Relaxed structures: Fm-3m Al(100) on I4/mmm Mn3Ga(001)

9 cells of Al(100) on 5 of Mn3Ga(001), with [01-1] along [120]; the film is strained by +0.8% and +0.8% in the plane and −0.7% along its normal. The learned potential PET-MAD placed the film on the substrate, for up to three pairs of terminations. DFT then relaxed up to 6 Å on each side of the interface, with the rest of the substrate held and the rest of the film rigid, and the same atoms of each slab alone.

The interface (Al54Ga20Mn60), relaxed in r2SCAN+rVV10:
134
Lattice="3.8025 7.605 0 -7.605 3.8025 0 0 0 38.4" pbc="T T F"
Mn 0 0 6.748
Ga -1.901 1.901 6.748
Mn -3.803 3.803 6.748
Mn 0 3.803 6.748
Ga -5.704 5.704 6.748
Ga -1.901 5.704 6.748
Ga 1.901 5.704 6.748
Mn -3.803 7.605 6.748
Mn 0 7.605 6.748
Ga -1.901 9.506 6.748
Mn -3.803 1.901 8.568
Mn 0 1.901 8.568
Mn -5.704 3.803 8.568
Mn -1.901 3.803 8.568
Mn 1.901 3.803 8.568
Mn -3.803 5.704 8.568
Mn 0 5.704 8.568
Mn -1.901 7.605 8.568
Mn 1.901 7.605 8.568
Mn -3.803 9.506 8.568
Ga 0 0 10.388
Mn -1.901 1.901 10.388
Ga -3.803 3.803 10.388
Ga 0 3.803 10.388
Mn -5.704 5.704 10.388
Mn -1.901 5.704 10.388
Mn 1.901 5.704 10.388
Ga -3.803 7.605 10.388
Ga 0 7.605 10.388
Mn -1.901 9.506 10.388
Mn -3.803 1.901 12.208
Mn 0 1.901 12.208
Mn -5.704 3.803 12.208
Mn -1.901 3.803 12.208
Mn 1.901 3.803 12.208
Mn -3.803 5.704 12.208
Mn 0 5.704 12.208
Mn -1.901 7.605 12.208
Mn 1.901 7.605 12.208
Mn -3.803 9.506 12.208
Mn 0 0 14.027
Ga -1.901 1.901 14.027
Mn -3.803 3.803 14.027
Mn 0 3.803 14.027
Ga -5.704 5.704 14.027
Ga -1.901 5.704 14.027
Ga 1.901 5.704 14.027
Mn -3.803 7.605 14.027
Mn 0 7.605 14.027
Ga -1.901 9.506 14.027
Mn -0.002 1.898 15.845
Mn -5.705 3.795 15.847
Mn -1.905 3.805 15.845
Mn -3.803 5.704 15.841
Mn 0.002 5.708 15.845
Mn -5.7 7.603 15.845
Mn -1.9 7.614 15.847
Mn 1.901 7.605 15.841
Mn -3.794 9.505 15.847
Mn -0.008 9.508 15.847
Mn -1.914 1.899 17.672
Ga -3.82 3.804 17.665
Ga 0 3.803 17.662
Mn -5.7 5.692 17.672
Mn -1.905 5.717 17.672
Mn 1.914 5.708 17.673
Ga -3.785 7.606 17.665
Ga 0 7.623 17.665
Mn -1.901 9.507 17.729
Ga -3.803 11.391 17.665
Mn -1.913 3.826 19.45
Mn -0.022 1.891 19.451
Mn -3.803 5.705 19.53
Mn 0.022 5.717 19.45
Mn -5.692 7.584 19.451
Mn 1.902 7.606 19.53
Mn -3.797 1.925 19.58
Mn -5.726 3.81 19.581
Mn -1.88 7.6 19.581
Mn -3.809 9.486 19.582
Al -1.774 2.131 21.325
Al 1.771 5.476 21.328
Al -1.672 5.576 21.326
Al -5.933 5.835 21.328
Al -3.84 3.939 21.374
Al -3.763 7.473 21.376
Al 0.133 7.645 21.373
Al 3.668 7.568 21.377
Al -1.9 9.509 21.433
Al 0.001 3.815 23.288
Al -3.728 2.336 23.518
Al -6.126 3.885 23.517
Al -1.474 7.542 23.517
Al -3.874 9.091 23.515
Al -1.158 1.215 23.684
Al -2.602 4.975 23.683
Al 1.164 6.417 23.682
Al -5.004 6.454 23.683
Al 0.65 1.938 25.54
Al -1.875 3.167 25.54
Al 1.878 4.463 25.539
Al -0.646 5.691 25.539
Al -1.9 9.518 25.496
Al -4.446 4.43 25.577
Al -3.156 7.001 25.577
Al 3.189 6.972 25.576
Al 0.618 8.262 25.578
Al -1.266 1.28 27.515
Al -3.801 2.547 27.515
Al -6.336 3.815 27.515
Al 0.002 3.815 27.515
Al -2.533 5.082 27.515
Al -5.068 6.35 27.515
Al 1.269 6.35 27.515
Al -1.266 7.617 27.515
Al -3.801 8.885 27.515
Al 0.636 1.914 29.516
Al -1.899 3.181 29.516
Al -4.434 4.449 29.516
Al 1.903 4.449 29.516
Al -0.632 5.716 29.516
Al -3.167 6.984 29.516
Al 3.171 6.984 29.516
Al 0.636 8.251 29.516
Al -1.899 9.519 29.516
Al -1.265 1.278 31.535
Al -3.8 2.546 31.535
Al -6.335 3.813 31.535
Al 0.003 3.813 31.535
Al -2.532 5.08 31.535
Al -5.067 6.348 31.535
Al 1.27 6.348 31.535
Al -1.265 7.615 31.535
Al -3.8 8.883 31.535

The strained slab of Fm-3m Al(100) alone (Al54), relaxed in r2SCAN+rVV10:
54
Lattice="3.8025 7.605 0 -7.605 3.8025 0 0 0 24" pbc="T T F"
Al 0.636 1.916 7.115
Al -1.899 3.184 7.115
Al -4.434 4.451 7.115
Al 1.904 4.451 7.115
Al -0.631 5.719 7.115
Al -3.166 6.986 7.115
Al 3.171 6.986 7.115
Al 0.636 8.254 7.115
Al -1.899 9.521 7.115
Al -1.265 1.282 9.056
Al -3.8 2.55 9.056
Al -6.335 3.817 9.056
Al 0.002 3.817 9.056
Al -2.533 5.085 9.056
Al -5.068 6.352 9.056
Al 1.27 6.352 9.056
Al -1.265 7.62 9.056
Al -3.8 8.887 9.056
Al 0.636 1.916 10.965
Al -1.899 3.184 10.965
Al -4.434 4.451 10.965
Al 1.904 4.451 10.965
Al -0.631 5.719 10.965
Al -3.166 6.986 10.965
Al 3.171 6.986 10.965
Al 0.636 8.254 10.965
Al -1.899 9.521 10.965
Al -1.265 1.282 13.004
Al -3.8 2.55 13.004
Al -6.335 3.817 13.004
Al 0.002 3.817 13.004
Al -2.533 5.085 13.004
Al -5.068 6.352 13.004
Al 1.27 6.352 13.004
Al -1.265 7.62 13.004
Al -3.8 8.887 13.004
Al 0.636 1.916 15.005
Al -1.899 3.184 15.005
Al -4.434 4.451 15.005
Al 1.903 4.451 15.005
Al -0.632 5.719 15.005
Al -3.167 6.986 15.005
Al 3.171 6.986 15.005
Al 0.636 8.254 15.005
Al -1.899 9.521 15.005
Al -1.265 1.281 17.024
Al -3.8 2.548 17.024
Al -6.335 3.816 17.024
Al 0.003 3.816 17.024
Al -2.532 5.083 17.024
Al -5.067 6.351 17.024
Al 1.271 6.351 17.024
Al -1.265 7.618 17.024
Al -3.8 8.886 17.024

The interface (Al54Ga20Mn60), relaxed in r2SCAN+rVV10:
134
Lattice="3.8025 7.605 0 -7.605 3.8025 0 0 0 38.4" pbc="T T F"
Mn -3.803 1.901 6.721
Mn 0 1.901 6.721
Mn -5.704 3.803 6.721
Mn -1.901 3.803 6.721
Mn 1.901 3.803 6.721
Mn -3.803 5.704 6.721
Mn 0 5.704 6.721
Mn -1.901 7.605 6.721
Mn 1.901 7.605 6.721
Mn -3.803 9.506 6.721
Ga 0 0 8.541
Mn -1.901 1.901 8.541
Ga -3.803 3.803 8.541
Ga 0 3.803 8.541
Mn -5.704 5.704 8.541
Mn -1.901 5.704 8.541
Mn 1.901 5.704 8.541
Ga -3.803 7.605 8.541
Ga 0 7.605 8.541
Mn -1.901 9.506 8.541
Mn -3.803 1.901 10.361
Mn 0 1.901 10.361
Mn -5.704 3.803 10.361
Mn -1.901 3.803 10.361
Mn 1.901 3.803 10.361
Mn -3.803 5.704 10.361
Mn 0 5.704 10.361
Mn -1.901 7.605 10.361
Mn 1.901 7.605 10.361
Mn -3.803 9.506 10.361
Mn 0 0 12.181
Ga -1.901 1.901 12.181
Mn -3.803 3.803 12.181
Mn 0 3.803 12.181
Ga -5.704 5.704 12.181
Ga -1.901 5.704 12.181
Ga 1.901 5.704 12.181
Mn -3.803 7.605 12.181
Mn 0 7.605 12.181
Ga -1.901 9.506 12.181
Mn -3.803 1.901 14
Mn 0 1.901 14
Mn -5.704 3.803 14
Mn -1.901 3.803 14
Mn 1.901 3.803 14
Mn -3.803 5.704 14
Mn 0 5.704 14
Mn -1.901 7.605 14
Mn 1.901 7.605 14
Mn -3.803 9.506 14
Ga 0.001 0 15.818
Mn -1.898 1.897 15.816
Ga -3.801 3.808 15.818
Ga 0.007 3.797 15.816
Mn -5.705 5.709 15.815
Mn -1.9 5.704 15.817
Mn 1.904 5.698 15.814
Ga -3.808 7.61 15.817
Ga 0.001 7.598 15.818
Mn -1.903 9.509 15.816
Mn -3.8 1.9 17.602
Mn 0.009 1.905 17.64
Mn -5.709 3.819 17.619
Mn -1.884 3.798 17.612
Mn -3.813 5.73 17.626
Mn 0.014 5.678 17.626
Mn -1.915 7.609 17.611
Mn 1.909 7.586 17.62
Mn -3.809 9.501 17.641
Mn 1.902 3.804 17.652
Ga -1.939 1.861 19.402
Ga -1.897 5.703 19.393
Ga -1.858 9.542 19.402
Mn -3.76 3.834 19.465
Ga -5.678 5.709 19.473
Ga 1.88 5.702 19.479
Mn -0.035 7.571 19.468
Mn -3.799 11.405 19.538
Mn -0.022 3.769 19.616
Mn -3.775 7.642 19.614
Al 0.129 1.642 21.538
Al -2.103 3.393 21.497
Al -5.304 3.616 21.462
Al -0.242 5.616 21.509
Al -3.554 5.782 21.491
Al 1.488 7.807 21.485
Al -1.696 8.011 21.498
Al -5.693 7.606 21.57
Al -3.93 9.784 21.556
Al -3.769 1.916 23.45
Al -0.033 3.319 23.612
Al -5.207 5.652 23.596
Al 1.462 5.761 23.595
Al -3.706 8.09 23.61
Al -1.173 0.713 23.764
Al -2.56 4.535 23.767
Al -1.16 6.913 23.776
Al -2.558 10.696 23.767
Al -1.885 2.55 25.611
Al -4.407 3.792 25.601
Al -6.922 5.107 25.64
Al -0.57 5.071 25.644
Al -3.154 6.354 25.647
Al -5.667 7.611 25.569
Al 0.684 7.634 25.604
Al -1.843 8.875 25.616
Al -4.413 10.114 25.638
Al -1.23 0.642 27.587
Al -3.765 1.909 27.587
Al -6.3 3.177 27.587
Al 0.038 3.177 27.587
Al -2.497 4.444 27.587
Al -5.032 5.712 27.587
Al 1.305 5.712 27.587
Al -1.23 6.979 27.587
Al -3.765 8.247 27.587
Al -1.863 2.543 29.589
Al -4.398 3.811 29.589
Al -6.933 5.078 29.589
Al -0.596 5.078 29.589
Al -3.131 6.346 29.589
Al -5.666 7.613 29.589
Al 0.672 7.613 29.589
Al -1.863 8.881 29.589
Al -4.398 10.148 29.589
Al -1.229 0.64 31.607
Al -3.764 1.908 31.607
Al -6.299 3.175 31.607
Al 0.039 3.175 31.607
Al -2.496 4.442 31.607
Al -5.031 5.71 31.607
Al 1.306 5.71 31.607
Al -1.229 6.978 31.607
Al -3.764 8.245 31.607
